Relaxed structures from a DFT study of Se on Si's site at the quadruple Shockley stacking fault (4,4) on (0001) in SiC (P63mc); 4H polytype

They can include metastable forms, forms that only their symmetry keeps from distorting, and reference structures, such as a clean host or a free molecule. Many lattices were held, and may come from another functional. Learned potentials proposed many of the starting structures, and made any amorphous part.

A periodic cell with the fault and a point defect at one site (144 C, 1 Se and 143 Si atoms), relaxed in r2SCAN:
288
Lattice="9.2277 -5.3276 0 0 10.6552 0 0 0 30.1986" pbc="T T T"
Si 4.615 -2.664 0.009
Si 7.691 -2.664 0.009
Si 0.001 -0.001 0.009
Si 3.077 -0.001 0.009
Si 6.153 -0.001 0.01
Si 1.539 2.663 0.009
Si 4.615 2.663 0.009
Si 7.691 2.663 0.009
Si 0.001 5.327 0.009
Si 3.077 5.327 0.009
Si 6.153 5.327 0.009
Si 1.539 7.991 0.009
C 4.615 -2.664 1.901
C 7.691 -2.664 1.901
C 0.001 0 1.9
C 3.077 0 1.901
C 6.153 0 1.901
C 1.539 2.664 1.9
C 4.615 2.663 1.901
C 7.691 2.663 1.9
C 0.001 5.327 1.9
C 3.077 5.327 1.901
C 6.153 5.327 1.9
C 1.539 7.991 1.9
Si 6.153 -3.552 2.525
Si 1.539 -0.888 2.525
Si 4.615 -0.888 2.525
Si 7.691 -0.888 2.524
Si 0.001 1.776 2.525
Si 3.077 1.775 2.525
Si 6.153 1.776 2.525
Si 1.539 4.439 2.525
Si 4.615 4.439 2.525
Si 7.691 4.439 2.524
Si 0.001 7.103 2.525
Si 3.077 7.103 2.524
C 6.153 -3.552 4.41
C 1.539 -0.888 4.41
C 4.615 -0.888 4.41
C 7.691 -0.888 4.409
C 0.001 1.776 4.41
C 3.077 1.776 4.41
C 6.153 1.776 4.41
C 1.539 4.439 4.41
C 4.615 4.439 4.41
C 7.691 4.44 4.409
C 0.001 7.103 4.41
C 3.077 7.103 4.409
Si 7.691 -4.44 5.041
Si 3.077 -1.776 5.041
Si 6.153 -1.776 5.041
Si 1.539 0.888 5.041
Si 4.615 0.888 5.041
Si 7.691 0.888 5.04
Si 0.001 3.552 5.041
Si 3.077 3.552 5.041
Si 6.153 3.552 5.041
Si 1.539 6.215 5.041
Si 4.615 6.215 5.04
Si 0.001 8.879 5.041
C 7.691 -4.44 6.932
C 3.077 -1.776 6.932
C 6.152 -1.776 6.932
C 1.539 0.888 6.932
C 4.615 0.888 6.932
C 7.691 0.888 6.931
C 0.001 3.551 6.932
C 3.077 3.552 6.932
C 6.153 3.552 6.932
C 1.539 6.215 6.932
C 4.615 6.215 6.931
C 0.001 8.879 6.932
Si 6.153 -3.552 7.555
Si 1.539 -0.888 7.557
Si 4.615 -0.888 7.556
Si 7.691 -0.888 7.556
Si 0.001 1.775 7.557
Si 3.077 1.776 7.556
Si 6.153 1.776 7.556
Si 1.539 4.439 7.556
Si 4.615 4.44 7.556
Si 7.691 4.44 7.557
Si 0.001 7.104 7.555
Si 3.077 7.104 7.556
C 6.152 -3.553 9.44
C 1.539 -0.888 9.443
C 4.614 -0.888 9.442
C 7.691 -0.888 9.441
C 0.001 1.776 9.443
C 3.077 1.776 9.442
C 6.153 1.776 9.442
C 1.539 4.439 9.442
C 4.614 4.439 9.442
C 7.691 4.44 9.443
C 0.001 7.104 9.44
C 3.077 7.103 9.441
Si 4.616 -2.665 10.066
Si 7.69 -2.664 10.067
Si 0.001 0 10.07
Si 3.076 0.001 10.069
Si 6.153 0 10.068
Si 1.539 2.663 10.069
Si 4.615 2.663 10.069
Si 7.69 2.663 10.068
Si 0.001 5.329 10.066
Si 3.077 5.328 10.068
Si 6.152 5.327 10.068
Si 1.538 7.991 10.067
C 4.618 -2.666 11.951
C 7.69 -2.664 11.953
C 0.002 0 11.959
C 3.077 0 11.957
C 6.154 -0.001 11.954
C 1.539 2.663 11.957
C 4.614 2.663 11.954
C 7.689 2.663 11.954
C 0.001 5.331 11.951
C 3.077 5.329 11.954
C 6.151 5.326 11.954
C 1.539 7.991 11.954
Si 3.081 -1.779 12.572
Si 6.153 -1.776 12.581
Si 1.542 0.889 12.587
Si 4.617 0.887 12.583
Si 7.69 0.888 12.581
Si 6.15 3.549 12.582
Si 9.226 3.549 12.578
Si 0 3.557 12.572
Si 3.077 3.553 12.583
Si 1.539 6.216 12.581
Si 4.614 6.215 12.581
Si 7.687 6.214 12.578
C 3.085 -1.782 14.455
C 6.154 -1.777 14.47
C 1.543 0.89 14.485
C 4.617 0.885 14.462
C 7.69 0.888 14.468
C 6.149 3.549 14.467
C 9.227 3.548 14.465
C 0 3.561 14.454
C 3.076 3.555 14.462
C 1.539 6.216 14.47
C 4.615 6.215 14.468
C 7.687 6.215 14.465
Si 9.225 -3.54 15.055
Si 4.617 -0.884 15.098
Si 7.69 -0.886 15.097
Si 3.094 1.786 15.13
Si 6.15 1.773 15.105
Si 9.227 1.77 15.104
Si 1.543 4.439 15.098
Si 4.612 4.438 15.105
Si 7.685 4.436 15.096
Si 3.078 7.101 15.097
Si 6.147 7.104 15.104
Si 1.548 9.758 15.056
C 9.115 -3.469 16.938
C 1.555 9.626 16.939
C 4.622 -0.883 16.994
C 7.688 -0.888 16.994
C 3.164 1.826 16.964
C 6.168 1.771 16.999
C 9.223 1.756 16.998
C 1.547 4.442 16.994
C 7.682 4.434 16.985
C 4.619 4.454 16.999
C 3.076 7.1 16.995
C 6.133 7.107 16.998
Si 3.121 -1.794 17.627
Si 6.154 -1.776 17.622
Si 4.604 0.903 17.613
Si 7.688 0.884 17.624
Si 3.085 3.533 17.613
Si 6.145 3.546 17.617
Si 9.195 3.524 17.639
Si 0.008 3.598 17.627
Si 1.54 6.216 17.622
Si 4.611 6.214 17.624
Si 7.65 6.199 17.639
Se 1.11 0.64 17.821
C 7.678 -4.432 19.525
C 3.08 -1.77 19.512
C 6.156 -1.773 19.511
C 4.627 0.89 19.51
C 7.694 0.883 19.513
C 0.008 3.55 19.512
C 3.085 3.56 19.51
C 6.156 3.553 19.512
C 1.543 6.216 19.511
C 4.613 6.22 19.513
C 0.002 8.863 19.525
C 1.567 0.904 19.691
Si 4.623 -2.665 20.143
Si 7.688 -2.662 20.145
Si 6.159 0 20.138
Si 4.617 2.664 20.139
Si 7.688 2.656 20.147
Si 0.005 5.334 20.143
Si 3.081 5.332 20.138
Si 6.145 5.328 20.147
Si 1.54 7.986 20.145
Si 3.13 -0.007 20.169
Si 1.56 2.712 20.169
Si 9.197 5.308 20.157
C 4.618 -2.664 22.03
C 7.693 -2.663 22.031
C 3.082 -0.005 22.046
C 6.154 -0.002 22.029
C 1.538 2.67 22.046
C 4.614 2.663 22.029
C 7.688 2.661 22.034
C 0.003 5.329 22.03
C 3.077 5.328 22.029
C 6.15 5.325 22.034
C 9.216 5.319 22.048
C 1.542 7.991 22.031
Si 6.154 -3.554 22.657
Si 9.225 -3.555 22.661
Si 4.621 -0.892 22.666
Si 7.693 -0.888 22.658
Si 3.079 1.776 22.661
Si 6.151 1.774 22.658
Si 1.539 4.446 22.666
Si 4.613 4.438 22.658
Si 7.683 4.434 22.668
Si 0.001 7.104 22.657
Si 3.079 7.104 22.658
Si 1.536 9.764 22.661
C 6.154 -3.553 24.543
C 1.54 -0.889 24.546
C 4.618 -0.89 24.548
C 7.692 -0.888 24.544
C 0.001 1.776 24.546
C 3.078 1.775 24.546
C 6.152 1.774 24.545
C 1.54 4.442 24.548
C 4.614 4.439 24.544
C 0.002 7.104 24.543
C 3.078 7.103 24.544
C 7.687 4.437 24.551
Si 7.691 -4.441 25.177
Si 3.078 -1.777 25.176
Si 6.155 -1.777 25.177
Si 1.539 0.887 25.176
Si 4.616 0.887 25.177
Si 7.691 0.888 25.175
Si 6.151 3.55 25.178
Si 0.002 3.552 25.176
Si 3.077 3.552 25.177
Si 1.54 6.217 25.177
Si 4.616 6.215 25.175
Si 0 8.879 25.177
C 7.691 -4.44 27.068
C 3.078 -1.777 27.068
C 6.154 -1.777 27.068
C 1.54 0.887 27.068
C 4.615 0.887 27.068
C 7.691 0.888 27.067
C 0.002 3.552 27.068
C 3.077 3.551 27.068
C 6.152 3.55 27.069
C 1.54 6.216 27.068
C 4.616 6.215 27.067
C 0.001 8.879 27.068
Si 6.154 -3.553 27.692
Si 1.54 -0.889 27.691
Si 4.616 -0.889 27.692
Si 7.692 -0.888 27.692
Si 0.002 1.775 27.691
Si 3.077 1.775 27.692
Si 6.153 1.775 27.692
Si 1.54 4.44 27.691
Si 4.615 4.439 27.692
Si 7.691 4.439 27.691
Si 0.001 7.103 27.692
Si 3.078 7.103 27.692
C 6.153 -3.552 29.577
C 1.539 -0.888 29.577
C 4.615 -0.889 29.577
C 7.691 -0.888 29.577
C 0.001 1.775 29.577
C 3.077 1.775 29.577
C 6.153 1.775 29.577
C 1.539 4.439 29.577
C 4.615 4.439 29.577
C 7.691 4.439 29.576
C 0.001 7.103 29.577
C 3.077 7.103 29.577

A periodic cell with the fault and a point defect at one site (144 C, 1 Se and 143 Si atoms), relaxed in r2SCAN:
288
Lattice="9.2277 -5.3276 0 0 10.6552 0 0 0 30.1986" pbc="T T T"
Si 4.615 -2.661 0.013
Si 7.69 -2.661 0.012
Si 0.001 0.003 0.012
Si 3.077 0.003 0.012
Si 6.152 0.003 0.012
Si 1.539 2.667 0.012
Si 4.615 2.667 0.012
Si 7.69 2.667 0.013
Si 0.001 5.331 0.013
Si 3.077 5.331 0.013
Si 6.153 5.331 0.012
Si 1.539 7.995 0.013
C 4.615 -2.663 1.903
C 7.691 -2.663 1.903
C 0.001 0.001 1.903
C 3.077 0.001 1.903
C 6.152 0.001 1.903
C 1.539 2.665 1.902
C 4.615 2.665 1.903
C 7.69 2.665 1.903
C 0.001 5.329 1.903
C 3.077 5.329 1.903
C 6.153 5.329 1.903
C 1.539 7.993 1.903
Si 6.153 -3.551 2.528
Si 1.539 -0.887 2.528
Si 4.615 -0.887 2.528
Si 7.69 -0.887 2.528
Si 0.001 1.777 2.528
Si 3.077 1.777 2.528
Si 6.152 1.777 2.528
Si 1.539 4.441 2.528
Si 4.615 4.441 2.528
Si 7.691 4.441 2.528
Si 0.001 7.104 2.528
Si 3.077 7.104 2.528
C 6.153 -3.552 4.412
C 1.539 -0.888 4.412
C 4.614 -0.889 4.412
C 7.69 -0.889 4.412
C 0.001 1.775 4.412
C 3.076 1.776 4.412
C 6.152 1.775 4.412
C 1.538 4.439 4.412
C 4.614 4.439 4.412
C 7.69 4.439 4.412
C 0 7.103 4.412
C 3.076 7.103 4.412
Si 7.691 -4.441 5.044
Si 3.076 -1.777 5.044
Si 6.152 -1.777 5.044
Si 1.539 0.887 5.044
Si 4.614 0.887 5.044
Si 7.69 0.887 5.044
Si 0.001 3.551 5.045
Si 3.076 3.551 5.045
Si 6.152 3.551 5.044
Si 1.538 6.214 5.044
Si 4.615 6.214 5.044
Si 0.001 8.878 5.044
C 6.152 -1.778 6.935
C 1.538 0.886 6.935
C 4.613 0.885 6.934
C 7.689 0.885 6.935
C 0 3.55 6.936
C 3.076 3.55 6.936
C 6.152 3.549 6.935
C 1.538 6.212 6.935
C 4.615 6.213 6.935
C 7.691 6.213 6.934
C 0.001 8.877 6.934
C 3.076 8.877 6.935
Si 4.614 -0.891 7.56
Si 7.69 -0.891 7.561
Si 0.001 1.773 7.561
Si 3.076 1.774 7.561
Si 6.15 1.773 7.559
Si 1.538 4.436 7.562
Si 4.615 4.437 7.561
Si 7.691 4.437 7.56
Si 0 7.1 7.559
Si 3.076 7.1 7.559
Si 6.154 7.1 7.559
Si 1.538 9.764 7.56
C 4.613 -0.893 9.446
C 7.69 -0.892 9.447
C 0.001 1.772 9.446
C 3.076 1.772 9.447
C 6.149 1.77 9.443
C 1.538 4.435 9.449
C 4.615 4.436 9.447
C 7.692 4.435 9.446
C 0 7.098 9.443
C 3.077 7.098 9.443
C 6.156 7.098 9.443
C 1.539 9.763 9.445
Si 7.691 -2.668 10.073
Si 3.074 -0.004 10.074
Si 6.15 -0.005 10.073
Si 1.538 2.657 10.077
Si 4.614 2.659 10.073
Si 7.687 2.656 10.067
Si 0 5.324 10.074
Si 3.077 5.324 10.074
Si 6.154 5.322 10.073
Si 1.538 7.985 10.07
Si 4.618 7.983 10.067
Si 0.002 10.652 10.074
C 7.682 2.65 11.947
C 4.622 7.978 11.947
C 7.692 -2.67 11.961
C 3.075 -0.006 11.961
C 6.149 -0.008 11.96
C 1.538 2.654 11.967
C 4.612 2.658 11.961
C 0.001 5.323 11.961
C 3.076 5.323 11.961
C 6.155 5.319 11.96
C 1.538 7.985 11.953
C 0.001 10.649 11.96
Si 6.151 -1.785 12.585
Si 1.538 0.875 12.597
Si 4.612 0.88 12.585
Si 7.687 0.88 12.585
Si 0.002 3.549 12.586
Si 3.075 3.549 12.586
Si 6.153 3.543 12.585
Si 9.216 3.538 12.57
Si 1.538 6.213 12.588
Si 4.617 6.207 12.585
Si 7.692 6.208 12.585
Si 3.089 8.866 12.57
C 9.2 3.529 14.433
C 3.104 8.857 14.434
C 6.153 -1.786 14.474
C 1.538 0.858 14.509
C 4.614 0.882 14.476
C 7.686 0.876 14.472
C 0.001 3.55 14.475
C 3.075 3.549 14.475
C 6.151 3.542 14.474
C 1.538 6.213 14.477
C 4.618 6.203 14.472
C 7.69 6.21 14.476
Si 9.225 -3.554 15.083
Si 4.609 -0.899 15.093
Si 7.684 -0.895 15.105
Si 3.079 1.773 15.083
Si 6.153 1.767 15.102
Si 9.225 1.769 15.11
Si 1.538 4.439 15.103
Si 4.619 4.432 15.105
Si 7.696 4.428 15.093
Si 3.079 7.097 15.11
Si 6.151 7.094 15.102
Si 1.538 9.666 15.077
C 1.538 9.327 16.828
C 9.148 -3.461 16.991
C 4.602 -0.901 16.993
C 7.664 -0.895 17.002
C 9.183 1.703 17.005
C 6.147 1.767 17
C 3.153 1.865 16.992
C 1.538 4.438 17.002
C 4.639 4.432 17.002
C 7.702 4.427 16.993
C 3.121 7.031 17.005
C 6.156 7.094 17
Si 6.144 -1.787 17.623
Si 9.212 -1.719 17.642
Si 4.635 0.867 17.631
Si 7.665 0.861 17.631
Si 6.16 3.54 17.623
Si 9.224 3.475 17.593
Si 3.091 3.608 17.642
Si 1.538 6.214 17.618
Si 4.638 6.188 17.631
Si 7.668 6.195 17.631
Si 3.08 8.803 17.594
Se 1.537 0.938 17.666
C 7.692 -4.434 19.516
C 3.072 -1.768 19.501
C 6.15 -1.771 19.514
C 9.223 -1.752 19.526
C 4.612 0.893 19.516
C 7.682 0.894 19.521
C 3.081 3.575 19.526
C 6.154 3.556 19.514
C 1.538 6.226 19.515
C 4.623 6.221 19.521
C 0.004 8.888 19.501
C 1.538 0.958 19.651
Si 4.613 -2.656 20.141
Si 7.688 -2.652 20.145
Si 6.153 0.003 20.148
Si 4.617 2.675 20.145
Si 7.692 2.671 20.14
Si 6.151 5.331 20.148
Si 1.538 8.002 20.138
Si 3.098 -0.005 20.159
Si 9.224 0.022 20.151
Si 1.538 2.734 20.188
Si 3.08 5.35 20.151
Si 9.206 5.323 20.16
C 4.614 -2.654 22.031
C 7.69 -2.655 22.032
C 0.001 0.009 22.039
C 3.076 0.009 22.039
C 6.151 0.007 22.034
C 4.615 2.672 22.032
C 7.691 2.674 22.031
C 0 5.342 22.038
C 3.077 5.342 22.038
C 6.154 5.335 22.034
C 1.539 8.001 22.03
C 1.539 2.695 22.06
Si 6.152 -3.543 22.659
Si 1.538 -0.883 22.662
Si 4.617 -0.882 22.664
Si 7.691 -0.878 22.66
Si 0 1.79 22.664
Si 3.077 1.79 22.664
Si 6.153 1.784 22.659
Si 4.614 4.449 22.66
Si 7.688 4.446 22.664
Si 1.539 4.465 22.678
Si 0.001 7.116 22.661
Si 3.076 7.116 22.661
C 6.152 -3.544 24.545
C 1.539 -0.88 24.547
C 4.615 -0.881 24.548
C 7.691 -0.881 24.546
C 0 1.784 24.548
C 3.077 1.784 24.548
C 6.153 1.783 24.545
C 4.615 4.447 24.546
C 7.69 4.447 24.548
C 0.001 7.113 24.547
C 3.077 7.113 24.547
C 1.539 4.454 24.558
Si 7.69 -4.432 25.179
Si 3.077 -1.768 25.18
Si 6.153 -1.769 25.178
Si 1.539 0.896 25.179
Si 4.616 0.895 25.179
Si 7.691 0.896 25.178
Si 0.001 3.561 25.181
Si 3.077 3.561 25.181
Si 6.152 3.559 25.178
Si 1.539 6.228 25.184
Si 4.614 6.223 25.178
Si 0.001 8.887 25.18
C 7.69 -4.434 27.069
C 3.077 -1.77 27.07
C 6.153 -1.77 27.069
C 1.539 0.894 27.069
C 4.615 0.894 27.069
C 7.691 0.894 27.069
C 0 3.558 27.071
C 3.077 3.558 27.071
C 6.153 3.557 27.069
C 1.539 6.223 27.073
C 4.615 6.221 27.069
C 0.001 8.886 27.07
Si 6.152 -3.546 27.694
Si 1.539 -0.882 27.695
Si 4.615 -0.882 27.694
Si 7.69 -0.882 27.695
Si 0.001 1.781 27.695
Si 3.077 1.781 27.695
Si 6.153 1.781 27.694
Si 1.539 4.446 27.695
Si 4.615 4.445 27.695
Si 7.69 4.445 27.694
Si 0.001 7.11 27.696
Si 3.077 7.11 27.696
C 6.153 -3.548 29.579
C 1.539 -0.885 29.579
C 4.615 -0.885 29.579
C 7.69 -0.884 29.579
C 0.001 1.779 29.579
C 3.077 1.779 29.579
C 6.153 1.779 29.579
C 1.539 4.443 29.579
C 4.615 4.443 29.579
C 7.69 4.443 29.579
C 0 7.107 29.58
C 3.077 7.107 29.58

A periodic cell with the fault and a point defect at one site (144 C, 1 Se and 143 Si atoms), relaxed in r2SCAN:
288
Lattice="9.2277 -5.3276 0 0 10.6552 0 0 0 30.1986" pbc="T T T"
Si 7.687 -2.667 0.011
Si 3.073 -0.003 0.011
Si 6.149 -0.004 0.011
Si 9.225 -0.003 0.011
Si 1.535 2.66 0.011
Si 4.611 2.66 0.011
Si 7.687 2.661 0.011
Si 3.073 5.324 0.011
Si 6.149 5.325 0.011
Si 9.225 5.324 0.011
Si 1.535 7.988 0.011
Si 4.611 7.988 0.011
C 7.689 -2.666 1.901
C 3.075 -0.002 1.902
C 6.151 -0.002 1.902
C 1.537 2.662 1.902
C 4.613 2.662 1.902
C 7.689 2.662 1.902
C -0.001 5.325 1.902
C 3.075 5.326 1.902
C 6.151 5.326 1.902
C 1.537 7.989 1.901
C 4.613 7.989 1.902
C -0.001 10.653 1.901
Si 4.614 -0.89 2.527
Si 7.689 -0.89 2.527
Si 0 1.774 2.527
Si 3.076 1.774 2.527
Si 6.151 1.774 2.527
Si 1.538 4.438 2.527
Si 4.613 4.438 2.527
Si 7.689 4.438 2.527
Si 0 7.101 2.527
Si 3.075 7.102 2.527
Si 6.151 7.102 2.527
Si 1.537 9.765 2.527
C 6.153 -3.553 4.411
C 1.539 -0.889 4.411
C 4.615 -0.889 4.411
C 7.691 -0.89 4.411
C 0.001 1.774 4.411
C 3.077 1.774 4.411
C 6.153 1.774 4.411
C 1.539 4.438 4.41
C 4.615 4.438 4.411
C 7.691 4.438 4.411
C 0.001 7.102 4.411
C 3.077 7.102 4.411
Si 7.691 -4.441 5.043
Si 3.077 -1.777 5.042
Si 6.153 -1.777 5.043
Si 1.539 0.887 5.043
Si 4.616 0.887 5.043
Si 7.692 0.887 5.043
Si 0.002 3.55 5.043
Si 3.078 3.55 5.043
Si 6.154 3.551 5.043
Si 1.539 6.214 5.043
Si 4.616 6.215 5.043
Si 0.001 8.878 5.043
C 7.693 -4.44 6.934
C 3.079 -1.775 6.933
C 6.155 -1.777 6.934
C 1.541 0.887 6.934
C 4.617 0.887 6.933
C 7.693 0.887 6.933
C 0.004 3.55 6.933
C 3.079 3.551 6.933
C 6.155 3.551 6.933
C 1.541 6.215 6.933
C 4.617 6.216 6.933
C 0.003 8.879 6.934
Si 6.155 -3.552 7.559
Si 1.541 -0.888 7.559
Si 4.617 -0.888 7.559
Si 7.694 -0.89 7.557
Si 0.003 1.775 7.559
Si 3.079 1.775 7.559
Si 6.156 1.775 7.558
Si 1.541 4.439 7.559
Si 4.617 4.439 7.558
Si 7.693 4.439 7.561
Si 0.003 7.103 7.559
Si 3.079 7.105 7.557
C 6.156 -3.551 9.445
C 1.542 -0.887 9.445
C 4.618 -0.887 9.444
C 7.697 -0.89 9.441
C 0.004 1.775 9.445
C 3.08 1.776 9.444
C 6.157 1.776 9.441
C 1.543 4.439 9.444
C 4.619 4.441 9.441
C 7.695 4.441 9.447
C 0.004 7.103 9.445
C 3.08 7.107 9.441
Si 4.618 -2.662 10.071
Si 7.695 -2.664 10.072
Si 0.006 0.001 10.076
Si 3.079 0.001 10.072
Si 6.161 -0.001 10.065
Si 1.543 2.662 10.072
Si 4.62 2.665 10.069
Si 7.694 2.664 10.072
Si 0.006 5.327 10.071
Si 3.082 5.333 10.065
Si 6.155 5.328 10.073
Si 1.542 7.992 10.072
C 6.168 -0.002 11.945
C 3.084 5.339 11.945
C 4.62 -2.66 11.958
C 7.696 -2.665 11.96
C 0.009 0.003 11.965
C 3.082 0.002 11.959
C 1.544 2.664 11.959
C 4.62 2.665 11.952
C 7.694 2.664 11.959
C 0.009 5.327 11.959
C 6.156 5.328 11.959
C 1.542 7.994 11.959
Si 7.693 -4.442 12.584
Si 3.082 -1.773 12.584
Si 6.159 -1.773 12.583
Si 1.549 0.892 12.595
Si 4.632 0.882 12.568
Si 7.699 0.888 12.584
Si 0.008 3.552 12.583
Si 3.082 3.567 12.568
Si 6.154 3.551 12.587
Si 1.546 6.217 12.583
Si 4.62 6.22 12.584
Si 0.002 8.88 12.584
C 4.647 0.873 14.432
C 3.082 3.584 14.432
C 3.081 -1.775 14.474
C 6.161 -1.774 14.473
C 1.564 0.9 14.507
C 7.702 0.888 14.47
C 0.005 3.552 14.474
C 6.154 3.551 14.476
C 1.546 6.219 14.472
C 4.623 6.222 14.47
C 7.692 6.213 14.473
C 0.001 8.879 14.473
Si 6.155 -3.546 15.103
Si 4.621 -0.88 15.092
Si 7.697 -0.885 15.101
Si 0.001 1.777 15.081
Si 3.164 1.824 15.076
Si 6.159 1.774 15.108
Si 1.551 4.438 15.092
Si 4.618 4.443 15.108
Si 7.69 4.437 15.102
Si 0.009 7.1 15.103
Si 3.084 7.104 15.101
Si 1.541 9.764 15.081
C 3.458 1.994 16.826
C 6.144 -3.529 17.001
C 9.11 -3.532 16.99
C 4.618 -0.874 16.991
C 7.699 -0.89 16.998
C 6.237 1.77 17.003
C 1.554 4.433 16.991
C 7.69 4.437 17.001
C 4.654 4.512 17.003
C 0.019 7.081 17.001
C 3.081 7.109 16.998
C 1.499 9.651 16.99
Si 3.104 -1.788 17.63
Si 6.157 -1.766 17.622
Si 4.681 0.92 17.592
Si 7.725 0.877 17.629
Si 6.151 3.548 17.617
Si 9.186 3.507 17.64
Si 0.006 3.577 17.63
Si 3.14 3.59 17.592
Si 1.552 6.211 17.622
Si 4.625 6.247 17.629
Si 7.632 6.198 17.64
Se 1.496 0.86 17.665
C 6.145 -1.779 19.513
C 9.223 -1.784 19.514
C 4.603 0.884 19.499
C 7.687 0.874 19.52
C 3.069 3.54 19.5
C 6.141 3.543 19.513
C 9.208 3.532 19.525
C 1.534 6.208 19.513
C 4.603 6.216 19.52
C 7.665 6.204 19.525
C 3.069 8.875 19.514
C 1.475 0.849 19.65
Si 7.677 -2.671 20.144
Si 6.143 -0.006 20.139
Si 9.223 -0.004 20.147
Si 7.671 2.646 20.149
Si 4.603 2.655 20.136
Si 3.069 5.319 20.139
Si 6.129 5.316 20.149
Si 1.528 7.98 20.144
Si 4.61 7.986 20.147
Si 3.09 -0.02 20.158
Si 1.53 2.681 20.158
Si 9.165 5.289 20.186
C 7.681 -2.672 22.03
C 3.067 -0.008 22.037
C 6.142 -0.008 22.029
C 9.221 -0.009 22.033
C 1.529 2.655 22.038
C 4.604 2.655 22.028
C 7.676 2.653 22.037
C 3.066 5.319 22.03
C 6.137 5.317 22.036
C 1.529 7.984 22.03
C 4.605 7.986 22.033
C 9.199 5.308 22.059
Si 9.213 -3.562 22.663
Si 4.608 -0.897 22.663
Si 7.681 -0.895 22.657
Si 3.07 1.77 22.661
Si 6.139 1.766 22.66
Si 9.218 1.768 22.659
Si 1.53 4.435 22.663
Si 4.602 4.43 22.66
Si 7.666 4.424 22.676
Si 3.068 7.095 22.657
Si 6.142 7.095 22.659
Si 1.524 9.756 22.663
C 9.219 -3.559 24.547
C 4.606 -0.895 24.547
C 7.682 -0.895 24.544
C 3.068 1.769 24.546
C 6.142 1.768 24.546
C 9.22 1.769 24.545
C 1.53 4.433 24.547
C 4.604 4.431 24.546
C 3.068 7.096 24.544
C 6.144 7.096 24.545
C 1.53 9.759 24.547
C 7.676 4.429 24.556
Si 6.145 -1.783 25.177
Si 9.22 -1.782 25.177
Si 1.53 0.881 25.177
Si 4.606 0.881 25.179
Si 7.681 0.881 25.176
Si 3.068 3.545 25.179
Si 6.14 3.543 25.182
Si 9.219 3.544 25.179
Si 1.531 6.21 25.177
Si 4.606 6.208 25.176
Si 7.681 6.208 25.179
Si 3.069 8.872 25.177
C 6.147 -1.781 27.068
C 9.222 -1.781 27.068
C 1.532 0.882 27.068
C 4.608 0.882 27.069
C 7.684 0.883 27.068
C 3.07 3.546 27.069
C 6.144 3.545 27.072
C 9.222 3.546 27.069
C 1.533 6.21 27.068
C 4.608 6.21 27.068
C 7.684 6.21 27.069
C 3.071 8.873 27.068
Si 9.222 -3.557 27.693
Si 4.609 -0.893 27.693
Si 7.685 -0.893 27.693
Si 3.071 1.77 27.694
Si 6.146 1.77 27.695
Si 9.223 1.77 27.694
Si 1.533 4.435 27.693
Si 4.608 4.434 27.694
Si 7.684 4.434 27.694
Si 3.071 7.098 27.693
Si 6.146 7.098 27.693
Si 1.533 9.762 27.693
C 9.225 -3.555 29.577
C 4.611 -0.891 29.577
C 7.687 -0.891 29.577
C 3.073 1.772 29.578
C 6.149 1.772 29.578
C 9.225 1.772 29.578
C 1.535 4.436 29.578
C 4.611 4.436 29.578
C 7.687 4.436 29.578
C 3.073 7.1 29.578
C 6.149 7.1 29.578
C 1.535 9.764 29.577
